Relaxed structures: Fm-3m CoSi2(111) on Pm-3m ScPt3(111)

9 cells of CoSi2(111) on 4 of ScPt3(111), with [01-1] along [10-1]; the film is strained by −0.2% and −0.2% in the plane and +0.3% along its normal. The learned potential PET-MAD placed the film on the substrate, for up to three pairs of terminations. DFT then relaxed up to 6 Å on each side of the interface, with the rest of the substrate held and the rest of the film rigid, and the same atoms of each slab alone.

The interface (36 Co, 72 Pt, 24 Sc and 72 Si atoms), relaxed in r2SCAN+rVV10:
204
Lattice="11.2386 0 0 -5.6193 9.7329 0 0 0 38.4" pbc="T T F"
Sc 2.806 1.625 7.21
Sc 8.425 1.625 7.21
Pt -0.002 1.657 7.241
Pt 5.617 1.657 7.241
Pt -1.38 4.043 7.239
Pt 1.377 4.044 7.24
Pt 4.24 4.043 7.239
Pt 6.996 4.044 7.24
Pt -2.812 6.524 7.241
Sc -0.004 6.492 7.21
Pt 2.807 6.524 7.241
Sc 5.616 6.492 7.21
Pt -4.189 8.909 7.239
Pt -1.433 8.911 7.24
Pt 1.43 8.909 7.239
Pt 4.186 8.911 7.24
Pt 1.407 0.816 9.52
Pt 4.212 0.815 9.519
Pt 7.026 0.816 9.52
Pt 9.831 0.815 9.519
Sc -0.001 3.246 9.481
Pt 2.809 3.245 9.519
Sc 5.618 3.246 9.481
Pt 8.428 3.245 9.519
Pt -1.403 5.683 9.52
Pt 1.402 5.682 9.519
Pt 4.216 5.683 9.52
Pt 7.021 5.682 9.519
Sc -2.811 8.113 9.481
Pt -0.001 8.111 9.519
Sc 2.808 8.113 9.481
Pt 5.619 8.111 9.519
Sc 0 0 11.792
Pt 2.81 0 11.792
Sc 5.619 0 11.792
Pt 8.429 0 11.792
Pt -1.405 2.433 11.792
Pt 1.405 2.433 11.792
Pt 4.215 2.433 11.792
Pt 7.024 2.433 11.792
Sc -2.81 4.866 11.792
Pt 0 4.866 11.792
Sc 2.81 4.866 11.792
Pt 5.619 4.866 11.792
Pt -4.214 7.3 11.792
Pt -1.405 7.3 11.792
Pt 1.405 7.3 11.792
Pt 4.215 7.3 11.792
Pt 0 1.622 14.086
Sc 2.81 1.622 14.086
Pt 5.619 1.622 14.086
Sc 8.429 1.622 14.086
Pt -1.405 4.055 14.086
Pt 1.405 4.055 14.086
Pt 4.215 4.055 14.086
Pt 7.024 4.055 14.086
Pt -2.81 6.489 14.086
Sc 0 6.489 14.086
Pt 2.81 6.489 14.086
Sc 5.619 6.489 14.086
Pt -4.215 8.922 14.086
Pt -1.405 8.922 14.086
Pt 1.405 8.922 14.086
Pt 4.215 8.922 14.086
Pt 1.401 5.66 16.293
Pt -0.013 8.115 16.295
Sc 2.825 8.115 16.281
Pt 1.405 0.808 16.406
Pt 4.191 0.824 16.422
Pt 7.029 0.837 16.362
Pt 9.835 0.822 16.372
Sc -0.006 3.223 16.4
Pt 2.808 3.22 16.427
Pt 8.421 3.238 16.428
Pt -1.405 5.676 16.377
Pt 4.245 5.659 16.362
Pt 7.018 5.672 16.427
Sc -2.829 8.112 16.4
Pt 5.633 8.103 16.37
Sc 5.605 3.232 16.492
Sc 2.791 4.942 18.492
Pt 1.398 7.294 18.502
Sc 0.053 9.679 18.488
Sc -2.757 4.897 18.614
Pt 0.07 4.905 18.644
Pt -1.334 7.34 18.641
Pt 4.172 7.306 18.623
Pt 2.796 9.69 18.63
Sc 5.559 9.696 18.652
Pt 1.346 2.393 18.782
Pt 7.063 2.41 18.829
Pt 9.831 2.416 18.788
Pt 5.624 4.908 18.832
Pt 7.007 7.301 18.79
Pt -2.873 9.698 18.785
Pt 4.1 2.366 18.939
Si 1.543 0.89 20.747
Si 8.882 0.916 20.686
Si -0.577 4.019 20.672
Si 6.942 3.999 20.72
Si -2.424 7.209 20.666
Si 5.239 7.227 20.68
Si 1.398 7.286 20.768
Si 5.108 0.962 20.851
Si 3.39 3.932 20.851
Co 3.316 8.392 21.202
Co -0.416 1.884 21.265
Co 1.414 5.085 21.263
Co -4.184 8.42 21.261
Co -0.501 8.397 21.264
Co 7.048 1.867 21.491
Co -2.391 5.096 21.465
Co 5.15 5.155 21.488
Co 3.297 1.893 21.611
Si -0.481 6.2 22.127
Si 3.268 6.236 22.128
Si 1.422 9.428 22.126
Si 5.167 9.46 22.094
Si 8.922 2.95 22.198
Si 1.391 2.987 22.191
Si 7.028 6.235 22.196
Si -2.326 9.429 22.192
Si 5.211 2.997 22.282
Si -0.443 1.885 23.63
Si 1.413 5.133 23.626
Si -4.199 8.388 23.626
Si -0.456 8.373 23.627
Si 3.298 8.38 23.59
Si -2.331 5.132 23.737
Si 5.161 5.144 23.748
Si 3.295 1.893 23.816
Si 7.048 1.883 23.75
Co -0.439 6.22 24.418
Co 3.268 6.232 24.413
Co 1.425 9.427 24.411
Co 5.163 9.456 24.389
Co 1.404 2.982 24.456
Co 5.185 2.975 24.506
Co 8.94 2.96 24.457
Co 7.045 6.239 24.457
Co -2.323 9.434 24.457
Si 1.411 0.798 25.204
Si 5.181 0.78 25.21
Si 8.916 0.784 25.197
Si -0.447 4.068 25.214
Si 3.284 4.072 25.214
Si 7.065 4.062 25.224
Si -2.304 7.287 25.214
Si 1.418 7.293 25.205
Si 5.153 7.307 25.201
Si 1.409 2.979 26.74
Si 5.155 2.979 26.74
Si 8.901 2.979 26.74
Si -0.464 6.224 26.74
Si 3.282 6.224 26.74
Si 7.028 6.224 26.74
Si -2.337 9.468 26.74
Si 1.409 9.468 26.74
Si 5.155 9.468 26.74
Co 1.408 0.813 27.513
Co 5.154 0.813 27.513
Co 8.9 0.813 27.513
Co -0.465 4.058 27.513
Co 3.281 4.058 27.513
Co 7.027 4.058 27.513
Co -2.338 7.302 27.513
Co 1.408 7.302 27.513
Co 5.154 7.302 27.513
Si -0.464 1.899 28.289
Si 3.282 1.899 28.289
Si 7.028 1.899 28.289
Si -2.337 5.143 28.289
Si 1.409 5.143 28.289
Si 5.155 5.143 28.289
Si -4.211 8.387 28.289
Si -0.464 8.387 28.289
Si 3.282 8.387 28.289
Si 1.41 0.815 29.809
Si 5.156 0.815 29.809
Si 8.902 0.815 29.809
Si -0.463 4.06 29.809
Si 3.283 4.06 29.809
Si 7.029 4.06 29.809
Si -2.336 7.304 29.809
Si 1.41 7.304 29.809
Si 5.156 7.304 29.809
Co -0.462 1.896 30.591
Co 3.284 1.896 30.591
Co 7.03 1.896 30.591
Co -2.335 5.14 30.591
Co 1.411 5.14 30.591
Co 5.157 5.14 30.591
Co -4.208 8.384 30.591
Co -0.462 8.384 30.591
Co 3.284 8.384 30.591
Si 1.408 2.978 31.211
Si 5.154 2.978 31.211
Si 8.9 2.978 31.211
Si -0.465 6.222 31.211
Si 3.281 6.222 31.211
Si 7.027 6.222 31.211
Si -2.338 9.466 31.211
Si 1.408 9.466 31.211
Si 5.154 9.466 31.211

The strained slab of Fm-3m CoSi2(111) alone (36 Co and 72 Si atoms), relaxed in r2SCAN+rVV10:
108
Lattice="11.2386 0 0 -5.6193 9.7329 0 0 0 24" pbc="T T F"
Si 1.43 0.797 6.767
Si 5.176 0.797 6.767
Si 8.922 0.797 6.767
Si -0.443 4.041 6.767
Si 3.303 4.041 6.767
Si 7.049 4.041 6.767
Si -2.316 7.286 6.767
Si 1.43 7.286 6.767
Si 5.176 7.286 6.767
Co -0.438 1.876 7.421
Co 3.308 1.876 7.421
Co 7.054 1.876 7.421
Co -2.311 5.12 7.421
Co 1.435 5.12 7.421
Co 5.181 5.12 7.421
Co -4.184 8.364 7.421
Co -0.438 8.364 7.421
Co 3.308 8.364 7.421
Si 1.438 2.955 8.177
Si 5.184 2.955 8.177
Si 8.931 2.955 8.177
Si -0.435 6.199 8.177
Si 3.311 6.199 8.177
Si 7.058 6.199 8.177
Si -2.308 9.444 8.177
Si 1.438 9.444 8.177
Si 5.184 9.444 8.177
Si -0.431 1.871 9.705
Si 3.315 1.871 9.705
Si 7.061 1.871 9.705
Si -2.304 5.116 9.705
Si 1.442 5.116 9.705
Si 5.188 5.116 9.705
Si -4.177 8.36 9.705
Si -0.431 8.36 9.705
Si 3.315 8.36 9.705
Co 1.447 2.95 10.477
Co 5.194 2.95 10.477
Co 8.94 2.95 10.477
Co -0.426 6.194 10.477
Co 3.32 6.194 10.477
Co 7.067 6.194 10.477
Co -2.299 9.438 10.477
Co 1.447 9.438 10.477
Co 5.194 9.438 10.477
Si 1.451 0.785 11.22
Si 5.197 0.785 11.22
Si 8.943 0.785 11.22
Si -0.422 4.029 11.22
Si 3.324 4.029 11.22
Si 7.07 4.029 11.22
Si -2.295 7.274 11.22
Si 1.451 7.274 11.22
Si 5.197 7.274 11.22
Si 1.42 2.966 12.761
Si 5.166 2.966 12.761
Si 8.912 2.966 12.761
Si -0.453 6.21 12.761
Si 3.293 6.21 12.761
Si 7.039 6.21 12.761
Si -2.327 9.454 12.761
Si 1.42 9.454 12.761
Si 5.166 9.454 12.761
Co 1.419 0.8 13.533
Co 5.165 0.8 13.533
Co 8.911 0.8 13.533
Co -0.455 4.044 13.533
Co 3.292 4.044 13.533
Co 7.038 4.044 13.533
Co -2.328 7.289 13.533
Co 1.419 7.289 13.533
Co 5.165 7.289 13.533
Si -0.454 1.885 14.31
Si 3.292 1.885 14.31
Si 7.039 1.885 14.31
Si -2.327 5.13 14.31
Si 1.419 5.13 14.31
Si 5.166 5.13 14.31
Si -4.2 8.374 14.31
Si -0.454 8.374 14.31
Si 3.293 8.374 14.31
Si 1.42 0.802 15.829
Si 5.167 0.802 15.829
Si 8.913 0.802 15.829
Si -0.453 4.046 15.829
Si 3.293 4.046 15.829
Si 7.04 4.046 15.829
Si -2.326 7.291 15.829
Si 1.42 7.291 15.829
Si 5.167 7.291 15.829
Co -0.451 1.883 16.612
Co 3.295 1.883 16.612
Co 7.041 1.883 16.612
Co -2.325 5.127 16.612
Co 1.422 5.127 16.612
Co 5.168 5.127 16.612
Co -4.198 8.371 16.612
Co -0.451 8.371 16.612
Co 3.295 8.371 16.612
Si 1.418 2.964 17.231
Si 5.165 2.964 17.231
Si 8.911 2.964 17.231
Si -0.455 6.209 17.231
Si 3.292 6.209 17.231
Si 7.038 6.209 17.231
Si -2.328 9.453 17.231
Si 1.419 9.453 17.231
Si 5.165 9.453 17.231
